Relaxed structures from a DFT study of these cases:
- the reaction O-H* + HfCl4 → O-HfCl3* + HCl at a full inhibitor layer of (dimethylamino)trimethylsilane (bound by SiMe3(NMe2) + H* → SiC3H9* + C2H7N; 2.7 per nm²), less one molecule per cell, on amorphous Al2O3 with 7.2 OH per nm²
- HfCl4 adsorbed on a full inhibitor layer of (dimethylamino)trimethylsilane (bound by SiMe3(NMe2) + H* → SiC3H9* + C2H7N; 2.7 per nm²), less one molecule per cell, on amorphous Al2O3 with 7.2 OH per nm²
- the reaction O-[C3H9Si]* + HfCl4 → O-HfCl3* + [C3H9Si]Cl at a full inhibitor layer of (dimethylamino)trimethylsilane (bound by SiMe3(NMe2) + H* → SiC3H9* + C2H7N; 2.7 per nm²), less one molecule per cell, on amorphous Al2O3 with 7.2 OH per nm²
- the reaction O-[C3H9Si]* + HfCl4 → O-HfCl3* + [C3H9Si]Cl at a full inhibitor layer of (dimethylamino)trimethylsilane (bound by SiMe3(NMe2) + H* → SiC3H9* + C2H7N; 2.7 per nm²) on amorphous Al2O3 with 7.2 OH per nm²
- the reaction O-H* + HfCl4 → O-HfCl3* + HCl at a full inhibitor layer of (dimethylamino)trimethylsilane (bound by SiMe3(NMe2) + H* → SiC3H9* + C2H7N; 2.7 per nm²) on amorphous Al2O3 with 7.2 OH per nm²
- HfCl4 adsorbed on a full inhibitor layer of (dimethylamino)trimethylsilane (bound by SiMe3(NMe2) + H* → SiC3H9* + C2H7N; 2.7 per nm²) on amorphous Al2O3 with 7.2 OH per nm²

They can include metastable forms and reference structures, such as a clean host or a free molecule. Learned potentials proposed many of the starting structures, and made any amorphous part.

A slab (Al36C9Cl4H38HfO61Si3), relaxed in r2SCAN+rVV10 with the first 52 atoms held:
152
Lattice="10.3634 0 0 -0.0736 10.699 0 0 0 27.5" pbc="T T F"
H 0.559 4.656 6
H 9.607 0.713 6.199
H 5.632 10.403 6.731
O 0.467 5.129 6.829
O 9.748 10.666 6.761
H 9.216 6.821 7.071
O 5.081 10.394 7.52
H 5.85 3.325 7.611
H 1.074 0.032 7.696
O 8.667 6.339 7.703
O 9.895 2.857 7.856
O 7.309 9.059 7.923
O 7.394 1.112 8.008
O 5.21 2.731 8.013
O 2.407 3.369 8.13
Al 9.449 4.684 8.081
Al 1.776 5.05 8.104
O 2.843 6.349 8.106
Al 8.641 10.293 8.097
O 1.708 0.529 8.281
Al 1.059 2.227 8.485
Al 5.694 1.061 8.626
O 7.882 4.029 8.639
O 9.609 8.793 8.656
Al 8.473 2.212 8.85
Al 5.698 9.097 8.78
Al 8.071 7.672 8.858
O 3.776 9.044 9.201
Al 3.864 3.176 9.336
O 0.419 4.942 9.326
O 9.387 0.712 9.424
Al 3.141 7.388 9.432
O 4.031 1.361 9.509
O 6.329 7.542 9.528
Al 2.936 10.63 9.5
O 5.972 10.427 9.972
Al 6.879 4.149 10.114
O 0.801 2.328 10.245
O 5.134 4.168 10.174
Al 10.305 8.272 10.16
O 1.593 7.613 10.329
O 9.011 7.104 10.36
O 7.605 2.534 10.503
O 2.728 4.054 10.619
Al 0.226 0.58 10.739
O 4.096 6.629 10.674
Al 0.954 4.024 10.781
O 1.936 10.629 10.955
O 7.274 5.504 11.122
Al 5.875 6.843 11.183
O 9.971 9.604 11.252
Al 4.009 4.947 11.604
Al 5.877 10.106 11.635
Al 8.891 5.928 11.711
O 10.05 4.522 11.944
Al 8.016 1.794 12.081
Al 2.004 7.282 12.071
O 9.735 1.298 12.241
O 6.361 8.45 12.214
O 4.388 10.56 12.49
O 6.874 0.54 12.582
O 2.49 5.661 12.564
O 5.231 5.972 12.617
O 0.28 7.423 12.627
Al 2.554 10.4 12.695
O 4.511 3.562 12.759
Al 10.113 9.129 12.898
O 2.738 8.548 13.057
O 7.657 3.086 13.195
O 2.304 1.438 13.342
O 8.609 5.915 13.503
O 0.885 10.236 13.552
Al 6.034 3.381 13.745
Al 0.371 1.203 13.769
Al 3.545 2.537 13.791
Al 9.627 4.332 13.809
Al 7.09 8.502 13.895
O 8.829 8.619 13.937
Al 5.412 0.226 14.015
Al 2.256 5.431 14.297
Al 5.152 6.173 14.324
O 0.16 2.856 14.445
Al 9.942 7.001 14.372
O 5.125 1.912 14.487
O 0.544 5.47 14.489
H 1.679 3.369 14.842
O 2.614 3.735 14.754
O 6.68 10.011 14.822
O 6.015 4.721 14.872
O 3.501 6.591 14.877
O 6.484 7.176 14.858
O 3.921 9.981 14.877
Al 2.817 8.362 14.952
O 9.415 0.81 15.101
O 0.984 7.99 15.104
O 8.607 4.131 15.351
Al 7.59 5.627 15.355
Al 9.166 2.506 15.717
H 3.868 10.176 15.826
O 8.939 6.786 15.86
Al 8.046 10.573 15.854
H 1.847 1.689 16.1
H 0.858 8.144 16.052
H 6.554 1.793 16.203
H 8.683 7.6 16.326
O 7.479 1.605 16.454
H 0.837 4.875 16.682
O 2.79 8.632 16.706
H 5.86 9.098 16.931
O 8.507 9.413 17.039
H 1.19 0.481 17.201
C 1.681 1.453 17.153
H 2.423 4.482 17.405
H 4.994 10.598 17.371
O 9.481 2.668 17.537
H 2.672 1.355 17.605
C 1.343 4.492 17.572
Cl 7.14 5.412 17.636
H 4.438 6.216 17.688
C 5.248 9.579 17.694
Cl 5.17 2.91 17.83
H 0.728 7.666 17.884
Si 0.758 2.806 18.07
Si 3.709 8.584 18.059
H 9.717 6.572 18.155
Hf 7.543 2.982 18.395
H 1.138 5.195 18.38
C 4.067 6.816 18.521
C 10.189 7.498 18.477
Si 9.003 8.94 18.562
H 5.854 9.71 18.585
H 3.142 6.351 18.873
H 0.62 10.319 19.046
H 6.905 7.717 19.13
H 9.582 0.584 19.162
H 4.795 6.741 19.332
C 9.947 10.314 19.372
H 2.739 10.443 19.44
H 0.166 7.348 19.509
C 2.946 9.378 19.565
C 7.626 8.335 19.665
Cl 7.143 1.135 19.78
C 1.014 2.655 19.898
H 2.037 8.884 19.909
H 2.102 2.595 20.03
H 7.093 9.13 20.183
Cl 8.316 4.15 20.288
H 0.573 1.786 20.377
H 0.671 3.55 20.414
H 8.086 7.695 20.424
H 3.685 9.293 20.369
H 9.943 10.188 20.458

A slab (Al36C9Cl4H38HfO61Si3), relaxed in r2SCAN+rVV10 with the first 52 atoms held:
152
Lattice="10.3634 0 0 -0.0736 10.699 0 0 0 27.5" pbc="T T F"
H 0.559 4.656 6
H 9.607 0.713 6.199
H 5.632 10.403 6.731
O 0.467 5.129 6.829
O 9.748 10.666 6.761
H 9.216 6.821 7.071
O 5.081 10.394 7.52
H 5.85 3.325 7.611
H 1.074 0.032 7.696
O 8.667 6.339 7.703
O 9.895 2.857 7.856
O 7.309 9.059 7.923
O 7.394 1.112 8.008
O 5.21 2.731 8.013
O 2.407 3.369 8.13
Al 9.449 4.684 8.081
Al 1.776 5.05 8.104
O 2.843 6.349 8.106
Al 8.641 10.293 8.097
O 1.708 0.529 8.281
Al 1.059 2.227 8.485
Al 5.694 1.061 8.626
O 7.882 4.029 8.639
O 9.609 8.793 8.656
Al 8.473 2.212 8.85
Al 5.698 9.097 8.78
Al 8.071 7.672 8.858
O 3.776 9.044 9.201
Al 3.864 3.176 9.336
O 0.419 4.942 9.326
O 9.387 0.712 9.424
Al 3.141 7.388 9.432
O 4.031 1.361 9.509
O 6.329 7.542 9.528
Al 2.936 10.63 9.5
O 5.972 10.427 9.972
Al 6.879 4.149 10.114
O 0.801 2.328 10.245
O 5.134 4.168 10.174
Al 10.305 8.272 10.16
O 1.593 7.613 10.329
O 9.011 7.104 10.36
O 7.605 2.534 10.503
O 2.728 4.054 10.619
Al 0.226 0.58 10.739
O 4.096 6.629 10.674
Al 0.954 4.024 10.781
O 1.936 10.629 10.955
O 7.274 5.504 11.122
Al 5.875 6.843 11.183
O 9.971 9.604 11.252
Al 4.009 4.947 11.604
Al 5.878 10.12 11.642
Al 8.889 5.928 11.701
O 10.066 4.558 11.953
Al 8.005 1.814 12.092
Al 1.997 7.281 12.085
O 9.726 1.309 12.202
O 6.372 8.454 12.193
O 4.382 10.539 12.509
O 6.872 0.55 12.587
O 2.475 5.65 12.564
O 5.24 5.971 12.615
O 0.291 7.451 12.682
Al 2.546 10.393 12.693
O 4.491 3.6 12.809
Al 10.096 9.15 12.902
O 2.754 8.53 13.081
O 7.6 3.113 13.174
O 2.3 1.44 13.301
O 8.63 5.947 13.506
O 0.892 10.239 13.528
Al 0.377 1.227 13.716
Al 3.504 2.549 13.796
Al 6.012 3.338 13.811
Al 9.712 4.36 13.824
Al 7.078 8.521 13.871
Al 5.36 0.233 14.044
O 8.826 8.627 13.969
O 0.216 2.894 14.349
Al 2.263 5.397 14.301
Al 5.149 6.148 14.318
O 5.052 1.909 14.502
O 0.561 5.532 14.541
Al 9.967 7.062 14.451
H 1.622 3.342 14.844
O 2.581 3.713 14.802
O 6.504 7.155 14.794
O 6.616 9.989 14.8
O 9.428 0.843 14.942
O 6.043 4.725 14.925
O 3.51 6.547 14.86
O 3.872 9.996 14.924
Al 2.86 8.326 14.958
Al 7.654 5.637 15.091
O 1.009 8.046 15.205
O 8.651 4.175 15.335
Al 9.235 2.525 15.749
Al 8.03 10.675 15.689
O 8.866 6.769 15.942
H 3.85 10.148 15.882
H 0.907 8.185 16.156
O 7.608 1.631 16.264
H 8.559 7.604 16.342
O 3.036 8.434 16.718
H 6.99 1.902 16.948
O 8.44 9.524 16.907
H 0.916 5.604 17.113
O 10.163 2.589 17.197
H 5.732 6.736 17.198
H 2.221 4.441 17.41
H 0.655 0.483 17.611
H 4.331 5.715 17.577
H 5.868 9.582 17.577
H 1.2 9.52 17.73
C 1.348 4.927 17.855
C 4.918 6.573 17.911
H 8.512 5.139 18.106
Si 3.894 8.135 18.064
C 0.548 10.261 18.197
Cl 5.165 2.779 18.317
C 5.085 9.55 18.34
Si 0.098 3.642 18.395
Si 9.146 9.705 18.391
H 4.557 10.508 18.352
H 1.699 5.519 18.703
H 9.627 7.294 18.691
H 8.467 1.292 18.941
C 8.86 4.473 18.9
H 5.376 6.316 18.871
H 8.089 3.718 19.072
C 9.064 8.05 19.244
H 0.975 10.484 19.178
H 8.035 7.691 19.332
H 5.577 9.441 19.31
C 8.318 0.307 19.389
H 1.85 7.535 19.387
H 7.247 0.112 19.454
H 1.73 2.197 19.559
C 2.798 8.04 19.578
H 8.956 5.064 19.813
C 0.824 2.734 19.859
H 2.566 9.04 19.948
H 9.489 8.105 20.249
H 0.135 1.995 20.272
H 8.713 0.348 20.408
H 3.309 7.503 20.381
Hf 4.953 2.787 20.63
H 1.089 3.43 20.658
Cl 3.887 0.873 21.325
Cl 3.769 4.655 21.255
Cl 6.991 2.883 21.679

A slab (Al36C9H38O61Si3), relaxed in r2SCAN+rVV10 with the first 52 atoms held:
147
Lattice="10.3634 0 0 -0.0736 10.699 0 0 0 27.5" pbc="T T F"
H 0.559 4.656 6
H 9.607 0.713 6.199
H 5.632 10.403 6.731
O 0.467 5.129 6.829
O 9.748 10.666 6.761
H 9.216 6.821 7.071
O 5.081 10.394 7.52
H 5.85 3.325 7.611
H 1.074 0.032 7.696
O 8.667 6.339 7.703
O 9.895 2.857 7.856
O 7.309 9.059 7.923
O 7.394 1.112 8.008
O 5.21 2.731 8.013
O 2.407 3.369 8.13
Al 9.449 4.684 8.081
Al 1.776 5.05 8.104
O 2.843 6.349 8.106
Al 8.641 10.293 8.097
O 1.708 0.529 8.281
Al 1.059 2.227 8.485
Al 5.694 1.061 8.626
O 7.882 4.029 8.639
O 9.609 8.793 8.656
Al 8.473 2.212 8.85
Al 5.698 9.097 8.78
Al 8.071 7.672 8.858
O 3.776 9.044 9.201
Al 3.864 3.176 9.336
O 0.419 4.942 9.326
O 9.387 0.712 9.424
Al 3.141 7.388 9.432
O 4.031 1.361 9.509
O 6.329 7.542 9.528
Al 2.936 10.63 9.5
O 5.972 10.427 9.972
Al 6.879 4.149 10.114
O 0.801 2.328 10.245
O 5.134 4.168 10.174
Al 10.305 8.272 10.16
O 1.593 7.613 10.329
O 9.011 7.104 10.36
O 7.605 2.534 10.503
O 2.728 4.054 10.619
Al 0.226 0.58 10.739
O 4.096 6.629 10.674
Al 0.954 4.024 10.781
O 1.936 10.629 10.955
O 7.274 5.504 11.122
Al 5.875 6.843 11.183
O 9.971 9.604 11.252
Al 4.009 4.947 11.604
Al 5.878 10.118 11.639
Al 8.89 5.925 11.7
O 10.066 4.554 11.953
Al 8.003 1.814 12.093
Al 1.999 7.283 12.086
O 9.724 1.309 12.205
O 6.372 8.454 12.19
O 4.383 10.543 12.496
O 6.87 0.548 12.59
O 2.475 5.652 12.566
O 5.24 5.968 12.613
O 0.293 7.454 12.684
Al 2.549 10.396 12.701
O 4.487 3.602 12.808
Al 10.096 9.152 12.902
O 2.757 8.531 13.081
O 7.593 3.115 13.171
O 2.292 1.446 13.296
O 8.632 5.944 13.503
O 0.89 10.239 13.536
Al 0.369 1.225 13.722
Al 3.497 2.553 13.794
Al 6.007 3.346 13.81
Al 9.708 4.356 13.826
Al 7.079 8.524 13.866
Al 5.362 0.243 14.029
O 8.826 8.63 13.968
Al 2.263 5.402 14.304
Al 5.149 6.153 14.315
O 0.21 2.889 14.362
Al 9.969 7.06 14.449
O 5.05 1.915 14.497
O 0.559 5.527 14.537
O 2.578 3.716 14.805
O 6.509 7.154 14.78
O 6.604 9.987 14.801
O 9.413 0.844 14.949
H 1.619 3.345 14.851
O 6.038 4.729 14.93
O 3.514 6.55 14.862
O 3.834 10.037 14.892
Al 2.864 8.333 14.959
Al 7.653 5.641 15.088
O 1.019 8.028 15.214
O 8.641 4.17 15.334
Al 8.022 10.662 15.7
Al 9.227 2.524 15.76
H 3.766 10.266 15.83
O 8.867 6.765 15.935
H 0.943 8.095 16.176
O 7.593 1.619 16.28
H 8.562 7.599 16.341
O 3.051 8.441 16.711
O 8.43 9.495 16.902
H 6.987 1.885 16.974
H 0.689 5.558 17.067
O 10.127 2.593 17.223
H 6.204 7.898 17.217
H 5.219 10.647 17.496
H 2.113 4.62 17.554
H 1.176 9.653 17.585
H 0.554 0.584 17.694
H 5.242 6.485 17.71
C 1.15 5.014 17.895
C 5.498 7.52 17.959
H 3.664 0.339 18.096
Si 3.952 8.568 18.055
H 8.274 4.916 18.246
C 0.523 10.302 18.173
C 4.452 10.377 18.233
Si 9.173 9.605 18.375
Si 0.024 3.626 18.45
H 9.856 7.215 18.488
H 1.347 5.722 18.702
H 6.003 7.505 18.929
C 8.749 4.326 19.035
H 8.195 1.031 19.104
C 9.271 7.896 19.11
H 0.998 10.435 19.149
H 8.283 7.449 19.238
H 4.871 10.596 19.218
H 8.064 3.522 19.32
C 8.242 0.012 19.496
H 1.793 2.288 19.57
H 3.005 6.928 19.638
C 3.008 8.018 19.572
H 1.972 8.358 19.574
H 7.149 10.336 19.609
C 0.84 2.73 19.873
H 8.868 4.979 19.902
H 9.749 7.933 20.093
H 0.209 1.926 20.258
H 8.687 0.066 20.493
H 3.488 8.397 20.478
H 1.041 3.42 20.697

A slab (Al36C9H38O61Si3), relaxed in r2SCAN+rVV10 with the first 52 atoms held:
147
Lattice="10.3634 0 0 -0.0736 10.699 0 0 0 27.5" pbc="T T F"
H 0.559 4.656 6
H 9.607 0.713 6.199
H 5.632 10.403 6.731
O 0.467 5.129 6.829
O 9.748 10.666 6.761
H 9.216 6.821 7.071
O 5.081 10.394 7.52
H 5.85 3.325 7.611
H 1.074 0.032 7.696
O 8.667 6.339 7.703
O 9.895 2.857 7.856
O 7.309 9.059 7.923
O 7.394 1.112 8.008
O 5.21 2.731 8.013
O 2.407 3.369 8.13
Al 9.449 4.684 8.081
Al 1.776 5.05 8.104
O 2.843 6.349 8.106
Al 8.641 10.293 8.097
O 1.708 0.529 8.281
Al 1.059 2.227 8.485
Al 5.694 1.061 8.626
O 7.882 4.029 8.639
O 9.609 8.793 8.656
Al 8.473 2.212 8.85
Al 5.698 9.097 8.78
Al 8.071 7.672 8.858
O 3.776 9.044 9.201
Al 3.864 3.176 9.336
O 0.419 4.942 9.326
O 9.387 0.712 9.424
Al 3.141 7.388 9.432
O 4.031 1.361 9.509
O 6.329 7.542 9.528
Al 2.936 10.63 9.5
O 5.972 10.427 9.972
Al 6.879 4.149 10.114
O 0.801 2.328 10.245
O 5.134 4.168 10.174
Al 10.305 8.272 10.16
O 1.593 7.613 10.329
O 9.011 7.104 10.36
O 7.605 2.534 10.503
O 2.728 4.054 10.619
Al 0.226 0.58 10.739
O 4.096 6.629 10.674
Al 0.954 4.024 10.781
O 1.936 10.629 10.955
O 7.274 5.504 11.122
Al 5.875 6.843 11.183
O 9.971 9.604 11.252
Al 4.009 4.947 11.604
Al 5.877 10.123 11.642
Al 8.891 5.924 11.704
O 10.064 4.548 11.957
Al 8.006 1.815 12.091
Al 1.994 7.286 12.084
O 9.728 1.314 12.203
O 6.369 8.453 12.188
O 4.376 10.534 12.508
O 6.871 0.556 12.58
O 2.47 5.654 12.551
O 5.238 5.969 12.614
O 0.283 7.447 12.681
Al 2.538 10.392 12.698
O 4.497 3.595 12.801
Al 10.088 9.146 12.903
O 2.745 8.53 13.087
O 7.612 3.117 13.18
O 2.293 1.438 13.302
O 8.627 5.931 13.512
O 0.88 10.238 13.535
Al 0.362 1.221 13.722
Al 3.501 2.55 13.787
Al 6.014 3.332 13.808
Al 9.697 4.342 13.832
Al 7.069 8.515 13.865
Al 5.333 0.229 14.047
O 8.818 8.621 13.968
Al 2.258 5.402 14.282
Al 5.149 6.142 14.316
O 0.218 2.882 14.384
O 5.047 1.909 14.497
O 0.556 5.524 14.534
Al 9.962 7.054 14.454
H 1.605 3.343 14.8
O 2.57 3.721 14.77
O 6.504 7.148 14.789
O 6.59 9.983 14.784
O 9.391 0.838 14.933
O 6.043 4.717 14.923
O 3.507 6.543 14.852
O 3.834 10.013 14.927
Al 2.857 8.322 14.97
Al 7.654 5.626 15.1
O 1.007 8.04 15.21
O 8.65 4.158 15.357
Al 7.996 10.666 15.685
Al 9.22 2.508 15.784
O 8.861 6.764 15.943
H 3.795 10.197 15.879
H 0.892 8.181 16.16
O 7.577 1.62 16.279
H 8.537 7.602 16.324
H 2.402 1.61 16.504
O 3.062 8.413 16.727
H 1.114 5.13 16.83
O 8.341 9.488 16.894
H 7.03 1.848 17.032
H 5.856 6.817 17.147
O 10.095 2.472 17.265
H 4.487 5.72 17.414
C 2.562 2.03 17.503
H 3.455 2.66 17.459
H 5.833 9.634 17.618
H 0.623 10.616 17.55
C 5.031 6.575 17.823
C 1.27 4.821 17.866
H 0.967 8.937 17.996
Si 1.032 2.978 18.087
Si 3.94 8.087 18.053
H 2.767 1.19 18.171
H 2.262 5.146 18.188
C 0.422 9.836 18.289
C 5.067 9.542 18.394
Si 8.947 9.584 18.427
H 4.505 10.48 18.447
H 0.531 5.363 18.464
H 8.985 7.127 18.734
H 5.47 6.266 18.776
H 8.687 1.274 18.918
H 0.856 10.161 19.238
C 8.304 0.345 19.347
H 7.213 0.365 19.324
C 8.568 7.973 19.288
H 5.586 9.422 19.348
H 2.009 7.192 19.38
H 7.492 7.808 19.384
C 2.883 7.816 19.575
C 0.81 2.663 19.916
H 2.532 8.761 19.994
H 0.703 1.602 20.144
H 10.284 3.176 20.292
H 3.478 7.319 20.345
H 9 7.954 20.292
H 8.611 0.32 20.396
H 1.67 3.04 20.477

A slab (Al36C9Cl4H38HfO61Si3), relaxed in r2SCAN+rVV10 with the first 52 atoms held:
152
Lattice="10.3634 0 0 -0.0736 10.699 0 0 0 27.5" pbc="T T F"
H 0.559 4.656 6
H 9.607 0.713 6.199
H 5.632 10.403 6.731
O 0.467 5.129 6.829
O 9.748 10.666 6.761
H 9.216 6.821 7.071
O 5.081 10.394 7.52
H 5.85 3.325 7.611
H 1.074 0.032 7.696
O 8.667 6.339 7.703
O 9.895 2.857 7.856
O 7.309 9.059 7.923
O 7.394 1.112 8.008
O 5.21 2.731 8.013
O 2.407 3.369 8.13
Al 9.449 4.684 8.081
Al 1.776 5.05 8.104
O 2.843 6.349 8.106
Al 8.641 10.293 8.097
O 1.708 0.529 8.281
Al 1.059 2.227 8.485
Al 5.694 1.061 8.626
O 7.882 4.029 8.639
O 9.609 8.793 8.656
Al 8.473 2.212 8.85
Al 5.698 9.097 8.78
Al 8.071 7.672 8.858
O 3.776 9.044 9.201
Al 3.864 3.176 9.336
O 0.419 4.942 9.326
O 9.387 0.712 9.424
Al 3.141 7.388 9.432
O 4.031 1.361 9.509
O 6.329 7.542 9.528
Al 2.936 10.63 9.5
O 5.972 10.427 9.972
Al 6.879 4.149 10.114
O 0.801 2.328 10.245
O 5.134 4.168 10.174
Al 10.305 8.272 10.16
O 1.593 7.613 10.329
O 9.011 7.104 10.36
O 7.605 2.534 10.503
O 2.728 4.054 10.619
Al 0.226 0.58 10.739
O 4.096 6.629 10.674
Al 0.954 4.024 10.781
O 1.936 10.629 10.955
O 7.274 5.504 11.122
Al 5.875 6.843 11.183
O 9.971 9.604 11.252
Al 4.009 4.947 11.604
Al 5.868 10.116 11.643
Al 8.893 5.932 11.72
O 10.051 4.525 11.948
Al 8.014 1.797 12.082
Al 1.994 7.275 12.07
O 9.729 1.297 12.225
O 6.351 8.463 12.234
O 4.379 10.572 12.505
O 6.849 0.566 12.591
O 2.489 5.657 12.563
O 5.229 5.969 12.619
O 0.268 7.404 12.623
O 4.533 3.546 12.727
Al 2.546 10.389 12.688
Al 10.101 9.115 12.898
O 2.736 8.536 13.056
O 7.66 3.097 13.189
O 2.285 1.431 13.296
O 8.592 5.887 13.523
O 0.886 10.217 13.541
Al 3.515 2.54 13.716
Al 6.039 3.375 13.737
Al 0.356 1.181 13.752
Al 9.634 4.311 13.815
Al 7.081 8.529 13.928
O 8.821 8.571 13.924
Al 5.404 0.233 14.037
Al 2.246 5.431 14.296
Al 5.146 6.18 14.323
O 0.181 2.842 14.428
Al 9.922 6.997 14.388
O 5.071 1.932 14.507
O 0.533 5.469 14.489
O 2.601 3.725 14.699
H 1.657 3.352 14.78
O 6.673 10.041 14.847
O 6.01 4.717 14.865
O 3.495 6.585 14.88
O 6.481 7.172 14.863
Al 2.804 8.357 14.949
O 3.911 9.978 14.883
O 9.401 0.778 15.022
O 0.969 7.98 15.108
Al 7.603 5.603 15.292
O 8.626 4.111 15.371
Al 9.195 2.454 15.712
H 3.857 10.158 15.835
Al 8.064 0.007 15.921
O 8.906 6.762 15.893
H 2.133 1.66 15.974
H 0.848 8.142 16.056
H 5.014 2.387 16.165
H 8.629 7.585 16.33
O 7.65 1.682 16.552
H 0.927 4.883 16.636
O 2.776 8.621 16.702
H 1.111 0.538 16.865
C 1.801 1.379 16.974
H 5.837 9.111 16.994
O 8.454 9.468 17.043
H 2.558 4.635 17.325
Cl 4.828 2.832 17.4
H 4.974 10.626 17.352
H 2.68 1.008 17.502
O 9.736 2.654 17.475
C 1.488 4.52 17.499
Cl 7.032 5.231 17.687
C 5.201 9.618 17.721
H 4.445 6.285 17.784
H 0.716 7.82 17.924
Si 1.005 2.785 17.952
H 9.732 6.684 18.14
Si 3.656 8.632 18.078
Hf 7.761 2.922 18.196
H 1.215 5.163 18.338
C 10.171 7.615 18.497
C 4.045 6.887 18.602
Si 8.942 9.025 18.568
H 5.783 9.777 18.624
H 0.406 0.026 18.877
H 3.131 6.402 18.953
H 6.876 7.738 19.129
H 4.767 6.858 19.423
C 9.796 10.439 19.416
H 2.591 10.511 19.364
H 9.235 0.616 19.546
H 0.131 7.438 19.528
C 2.812 9.456 19.524
Cl 6.707 1.464 19.711
C 1.43 2.548 19.746
C 7.569 8.389 19.661
H 2.504 2.331 19.775
H 1.889 8.958 19.82
Cl 8.874 3.926 20.062
H 7 9.182 20.148
H 0.915 1.735 20.25
H 1.257 3.462 20.311
H 8.034 7.787 20.448
H 3.499 9.401 20.375
H 10.108 10.128 20.418

A slab (Al36C9Cl3H37HfO61Si3), relaxed in r2SCAN+rVV10 with the first 52 atoms held:
150
Lattice="10.3634 0 0 -0.0736 10.699 0 0 0 27.5" pbc="T T F"
H 0.559 4.656 6
H 9.607 0.713 6.199
H 5.632 10.403 6.731
O 0.467 5.129 6.829
O 9.748 10.666 6.761
H 9.216 6.821 7.071
O 5.081 10.394 7.52
H 5.85 3.325 7.611
H 1.074 0.032 7.696
O 8.667 6.339 7.703
O 9.895 2.857 7.856
O 7.309 9.059 7.923
O 7.394 1.112 8.008
O 5.21 2.731 8.013
O 2.407 3.369 8.13
Al 9.449 4.684 8.081
Al 1.776 5.05 8.104
O 2.843 6.349 8.106
Al 8.641 10.293 8.097
O 1.708 0.529 8.281
Al 1.059 2.227 8.485
Al 5.694 1.061 8.626
O 7.882 4.029 8.639
O 9.609 8.793 8.656
Al 8.473 2.212 8.85
Al 5.698 9.097 8.78
Al 8.071 7.672 8.858
O 3.776 9.044 9.201
Al 3.864 3.176 9.336
O 0.419 4.942 9.326
O 9.387 0.712 9.424
Al 3.141 7.388 9.432
O 4.031 1.361 9.509
O 6.329 7.542 9.528
Al 2.936 10.63 9.5
O 5.972 10.427 9.972
Al 6.879 4.149 10.114
O 0.801 2.328 10.245
O 5.134 4.168 10.174
Al 10.305 8.272 10.16
O 1.593 7.613 10.329
O 9.011 7.104 10.36
O 7.605 2.534 10.503
O 2.728 4.054 10.619
Al 0.226 0.58 10.739
O 4.096 6.629 10.674
Al 0.954 4.024 10.781
O 1.936 10.629 10.955
O 7.274 5.504 11.122
Al 5.875 6.843 11.183
O 9.971 9.604 11.252
Al 4.009 4.947 11.604
Al 5.877 10.107 11.637
Al 8.892 5.931 11.716
O 10.055 4.529 11.952
Al 8.006 1.8 12.082
Al 1.994 7.277 12.073
O 9.729 1.304 12.221
O 6.368 8.453 12.219
O 4.382 10.549 12.482
O 6.863 0.55 12.576
O 2.486 5.66 12.568
O 5.228 5.982 12.619
O 0.27 7.409 12.64
Al 2.552 10.39 12.693
O 4.508 3.576 12.757
Al 10.098 9.119 12.899
O 2.732 8.533 13.066
O 7.632 3.092 13.189
O 2.286 1.437 13.301
O 8.601 5.892 13.524
O 0.884 10.219 13.542
Al 0.365 1.191 13.735
Al 3.518 2.541 13.756
Al 6.016 3.348 13.77
Al 9.66 4.313 13.814
Al 7.08 8.528 13.91
O 8.825 8.574 13.941
Al 5.387 0.244 14.015
Al 2.256 5.433 14.3
Al 5.146 6.178 14.322
O 0.196 2.847 14.426
Al 9.933 7.005 14.411
O 5.067 1.916 14.474
O 0.542 5.477 14.507
O 2.603 3.735 14.739
H 1.661 3.362 14.809
O 6.652 10.037 14.811
O 6.017 4.723 14.873
O 3.501 6.592 14.892
O 6.493 7.168 14.852
O 3.872 10.008 14.858
O 9.408 0.793 15.012
Al 2.811 8.368 14.958
O 0.98 7.978 15.149
Al 7.621 5.595 15.211
O 8.632 4.106 15.348
Al 9.219 2.466 15.726
H 3.78 10.246 15.792
H 1.843 1.558 15.925
O 8.891 6.739 15.921
Al 7.985 10.692 15.853
H 0.865 8.115 16.101
H 8.576 7.587 16.287
O 7.687 1.63 16.591
H 0.996 5.003 16.71
O 2.821 8.662 16.714
O 8.399 9.398 16.932
C 1.984 1.545 17.006
H 5.902 8.996 17.002
H 3.056 1.662 17.198
H 5.136 10.581 17.23
H 1.692 0.55 17.353
H 2.605 4.722 17.433
O 9.788 2.704 17.47
C 1.528 4.614 17.58
Cl 6.994 4.997 17.744
C 5.3 9.597 17.682
Si 1.042 2.862 17.956
H 4.413 6.375 18.039
H 10.178 7.101 18.003
H 0.828 8.559 17.978
Si 3.688 8.753 18.095
Hf 7.744 2.795 18.248
H 1.248 5.241 18.431
C 0.001 8.063 18.488
Si 8.79 9.054 18.498
H 5.877 9.788 18.584
H 6.835 7.508 18.735
C 3.976 7.045 18.784
H 9.693 0.665 18.857
Cl 5.682 1.99 19.077
H 3.03 6.604 19.106
H 3.093 0.176 19.207
C 7.529 8.011 19.406
C 2.91 9.813 19.431
C 8.95 10.685 19.386
H 8.018 0.425 19.463
H 0.332 7.849 19.508
H 4.643 7.062 19.648
H 1.859 9.614 19.637
C 1.389 2.542 19.751
H 2.481 2.542 19.847
H 8.039 7.233 19.98
H 1.03 1.583 20.122
H 6.935 8.602 20.105
H 0.999 3.327 20.396
Cl 8.616 3.276 20.391
H 3.463 9.633 20.359
H 9.311 10.605 20.413
